Relaxed surfaces of NaKAl2S2Te2 (C2/c)

Miller indices refer to the conventional cell with roughly a = 11.2 Å, b = 10.9 Å, c = 15.1 Å, beta = 99.8°. A slab's termination, or an adsorbate's site, needn't be the most stable one. Unless it was free, the lattice is the bulk crystal's, which may come from another functional.

A (001) slab (16 Al, 8 K, 8 Na, 16 S and 16 Te atoms), relaxed in r2SCAN+rVV10 with the first 36 atoms held:
64
Lattice="7.9294 0 0 -0.2953 7.9239 0 0 0 43.8468" pbc="T T F"
Te 1.066 7.557 13.587
Te 5.024 7.405 13.823
Te 7.349 3.593 15.195
Te 3.378 3.441 15.43
Na 3.317 0.396 16.297
K 7.153 7.242 16.468
Al 5.476 3.391 16.969
Al 1.292 3.532 16.955
S 1.311 1.577 18.115
S 5.498 1.468 18.216
S 1.358 5.401 18.216
S 5.468 5.211 18.317
Al 7.422 1.517 19.463
Al 7.423 5.265 19.477
K 3.278 3.336 19.964
Na 4.214 7.172 20.135
Te 7.254 7.346 21.002
Te 7.553 3.396 21.238
Te 3.52 1.215 22.609
Te 3.524 5.189 22.845
Na 6.564 5.363 23.711
K 7.795 1.275 23.882
Al 3.651 3.094 24.384
Al 3.355 7.269 24.37
S 5.309 7.323 25.529
S 5.574 3.143 25.631
S 1.49 7.134 25.631
S 1.832 3.034 25.732
Al 1.851 1.079 26.892
Al 5.597 1.219 26.878
K 3.625 5.292 27.379
Na 7.756 4.215 27.55
Te 7.695 1.17 28.417
Te 3.724 1.018 28.652
Te 5.753 5.13 30.024
Te 1.782 4.978 30.259
Te 4.93 7.808 7.724
Te 5.432 3.764 7.999
K 1.142 7.838 8.875
Al 5.01 5.882 9.42
Al 5.275 1.701 9.557
Na 0.382 3.962 9.551
S 3.092 5.73 10.664
S 6.912 5.99 10.692
S 3.417 1.609 10.902
S 7.173 1.75 10.902
Al 3.147 7.544 12.021
Al 6.903 7.739 12.087
K 5.202 3.944 12.507
Na 1.484 2.631 12.887
Na 1.659 1.98 30.96
K 5.871 0.667 31.339
Al 3.875 4.796 31.76
Al 7.631 4.991 31.826
S 3.9 2.861 32.944
S 7.656 3.002 32.944
S 3.865 6.545 33.155
S -0.244 6.805 33.182
Na 2.762 0.649 34.296
Al 5.798 2.91 34.29
Al 5.768 6.653 34.426
K 1.706 4.696 34.972
Te 5.641 0.847 35.848
Te 5.847 4.726 36.122
